Relaxed surfaces of PrPa2O6 (P-3m1)

Miller indices refer to the conventional cell with roughly a = 3.9 Å, c = 9.5 Å. A slab's termination, or an adsorbate's site, needn't be the most stable one. Unless it was free, the lattice is the bulk crystal's, which may come from another functional.

A (01-11) slab (48 O, 16 Pa and 8 Pr atoms), relaxed in r2SCAN:
72
Lattice="7.8076 0 0 -2.0229 10.034 0 0 0 26.8749" pbc="T T F"
O -0.007 2.494 7.835
O 3.897 2.494 7.835
O 1.918 5.519 7.917
O 5.822 5.519 7.917
O -0.07 8.639 7.897
O 3.834 8.639 7.897
Pa 1.913 3.356 8.658
Pa 5.817 3.356 8.658
Pa -0.057 6.676 8.708
Pa 3.847 6.676 8.708
Pr 1.873 10.012 8.65
Pr 5.777 10.012 8.65
O 1.942 1.261 9.368
O 5.846 1.261 9.368
O -0.036 4.509 9.53
O 3.867 4.509 9.53
O 1.889 7.64 9.566
O 5.792 7.64 9.566
O 1.917 3.512 10.978
O 5.821 3.512 10.978
O 1.859 9.89 11.044
O 5.762 9.89 11.044
O -0.063 6.687 11.065
O 3.84 6.687 11.065
Pr 1.927 1.141 11.82
Pr 5.831 1.141 11.82
Pa -0.051 4.474 11.844
Pa 3.853 4.474 11.844
Pa 1.887 7.83 11.844
Pa 5.79 7.83 11.844
O -0.028 2.432 12.584
O 3.876 2.432 12.584
O 1.898 5.613 12.632
O 5.801 5.613 12.632
O -0.084 8.792 12.689
O 3.819 8.792 12.689
O -0.056 4.658 14.186
O 3.847 4.658 14.186
O 1.865 7.837 14.243
O 5.769 7.837 14.243
O 1.91 0.984 14.291
O 5.814 0.984 14.291
Pa 1.876 5.62 15.031
Pa 5.78 5.62 15.031
Pa -0.09 8.976 15.031
Pa 3.813 8.976 15.031
Pr -0.045 2.275 15.055
Pr 3.859 2.275 15.055
O 1.904 3.56 15.831
O 5.808 3.56 15.831
O -0.078 6.763 15.809
O 3.826 6.763 15.809
O 1.846 9.938 15.897
O 5.75 9.938 15.897
O 1.874 5.81 17.309
O 5.778 5.81 17.309
O -0.105 8.941 17.345
O 3.799 8.941 17.345
O -0.06 2.156 17.507
O 3.843 2.156 17.507
Pa 3.873 0.06 18.217
Pa 7.777 0.06 18.217
Pr 1.89 3.438 18.224
Pr 5.793 3.438 18.224
Pa -0.084 6.775 18.166
Pa 3.82 6.775 18.166
O 1.889 0.922 19.04
O 5.793 0.922 19.04
O -0.071 4.811 18.978
O 3.833 4.811 18.978
O 1.845 7.931 18.958
O 5.749 7.931 18.958

A (0001) slab (24 O, 8 Pa and 4 Pr atoms), relaxed in r2SCAN:
36
Lattice="3.927 0 0 0 6.7481 0 0 0 32.9387" pbc="T T F"
O 0 2.206 7.865
O 1.964 5.58 7.865
Pa 1.964 1.069 8.607
Pa 0 4.444 8.607
O 1.964 3.322 9.239
O 0 6.696 9.239
O 1.964 1.064 10.778
O 0 4.438 10.778
Pr 1.964 3.316 11.733
Pr 0 6.69 11.733
O 0 2.199 12.734
O 1.964 5.573 12.734
O 1.964 3.306 14.31
O 0 6.68 14.31
Pa 0 2.17 14.899
Pa 1.964 5.544 14.899
O 1.964 1.049 15.71
O 0 4.423 15.71
O 0 2.16 17.229
O 1.964 5.534 17.229
Pa 1.964 1.038 18.04
Pa 0 4.412 18.04
O 1.964 3.276 18.629
O 0 6.65 18.629
O 1.964 1.01 20.205
O 0 4.384 20.205
Pr 1.964 3.266 21.205
Pr 0 6.64 21.205
O 0 2.145 22.16
O 1.964 5.519 22.16
O 1.964 3.261 23.7
O 0 6.635 23.7
Pa 0 2.139 24.332
Pa 1.964 5.513 24.332
O 1.964 1.002 25.074
O 0 4.376 25.074

A (01-12) slab (24 O, 8 Pa and 4 Pr atoms, net moment 0.3 μB), relaxed in r2SCAN:
36
Lattice="3.927 0 0 0 11.6462 0 0 0 26.7367" pbc="T T F"
O 0 5.919 7.87
Pa 1.964 7.017 8.494
O 1.964 2.401 8.92
O 0 8.352 8.856
Pr 0 3.886 9.295
O 1.964 5.286 9.709
O 0 11.151 9.799
Pa 1.964 0.746 10.236
O 1.964 7.934 10.515
O 0 1.93 10.837
Pa 0 9.164 10.924
O 1.964 10.401 11.492
O 0 4.477 11.672
Pr 1.964 5.912 12.07
O 0 7.398 12.299
O 1.964 1.332 12.48
Pa 0 2.713 12.949
O 0 9.999 13.229
O 1.964 3.798 13.507
Pa 1.964 11.084 13.787
O 0 0.818 14.257
O 1.964 6.399 14.438
Pr 0 7.886 14.667
O 1.964 9.32 15.065
O 0 3.396 15.245
Pa 1.964 4.633 15.813
O 1.964 0.22 15.899
O 0 5.863 16.222
Pa 0 1.404 16.501
O 1.964 2.646 16.938
O 0 8.511 17.028
Pr 1.964 9.911 17.441
O 0 11.396 17.817
O 1.964 5.445 17.88
Pa 0 6.78 18.243
O 1.964 7.878 18.867

A (01-13) slab (60 O, 20 Pa and 10 Pr atoms, net moment 1.2 μB), relaxed in r2SCAN:
90
Lattice="7.8076 0 0 1.8343 13.8731 0 0 0 28.5525" pbc="T T F"
O 3.891 1.785 7.952
O 7.793 1.786 7.952
Pa 1.922 2.933 8.374
Pa 5.825 2.932 8.374
O 3.868 4.425 8.485
O 7.773 4.429 8.485
O 3.787 12.305 9.617
O 7.692 12.305 9.617
Pr 5.728 13.855 9.725
Pr 9.632 13.855 9.724
O 1.938 1.402 9.864
O 5.842 1.402 9.865
O 1.918 4.064 10.235
O 5.823 4.065 10.235
Pa 3.863 5.397 10.45
Pa 7.767 5.396 10.45
O 1.899 6.643 10.59
O 5.805 6.645 10.589
O 1.878 9.634 11.012
O 5.782 9.63 11.014
Pa 3.805 10.961 11.234
Pa 7.71 10.961 11.235
O 1.845 12.214 11.593
O 5.748 12.211 11.593
O 3.877 0.991 11.95
O 7.782 0.99 11.951
Pr 1.925 2.46 12.111
Pr 5.828 2.459 12.11
O 3.872 3.962 12.095
O 7.775 3.962 12.095
O 3.852 6.729 12.333
O 7.752 6.728 12.333
Pa 1.888 7.948 12.533
Pa 5.792 7.947 12.532
O 3.832 9.308 12.842
O 7.735 9.308 12.843
O 3.791 11.991 13.337
O 7.697 11.993 13.337
Pa 1.841 13.407 13.559
Pa 5.745 13.408 13.561
O 1.93 0.722 13.929
O 5.837 0.722 13.929
O 1.901 6.483 14.205
O 5.804 6.485 14.204
O 1.91 3.455 14.348
O 5.814 3.453 14.348
Pr 3.857 4.969 14.276
Pr 7.761 4.969 14.276
O 1.881 9.215 14.624
O 5.781 9.215 14.623
Pa 3.804 10.403 14.993
Pa 7.707 10.402 14.992
O 1.854 11.819 15.215
O 5.755 11.817 15.215
O 3.883 0.629 15.709
O 7.786 0.629 15.711
Pa 1.923 1.989 16.019
Pa 5.826 1.991 16.02
O 3.866 3.209 16.219
O 7.767 3.209 16.22
Pr 1.886 7.478 16.442
Pr 5.79 7.478 16.442
O 3.843 5.975 16.458
O 7.746 5.976 16.458
O 3.837 8.947 16.601
O 7.741 8.947 16.602
O 3.8 11.597 16.959
O 7.704 11.6 16.96
Pa 1.84 12.85 17.318
Pa 5.743 12.85 17.318
O 1.932 0.303 17.54
O 5.836 0.307 17.538
O 1.912 3.295 17.963
O 5.813 3.293 17.964
Pa 3.852 4.542 18.103
Pa 7.755 4.541 18.103
O 1.893 5.873 18.317
O 5.795 5.873 18.318
O 1.873 8.535 18.688
O 5.777 8.535 18.687
Pr 3.82 9.955 18.829
Pr 7.724 9.956 18.828
O 1.858 11.506 18.936
O 5.761 11.506 18.935
O 3.845 5.509 20.067
O 7.75 5.513 20.068
Pa 1.888 7.004 20.179
Pa 5.793 7.005 20.179
O 3.825 8.151 20.6
O 7.727 8.153 20.6
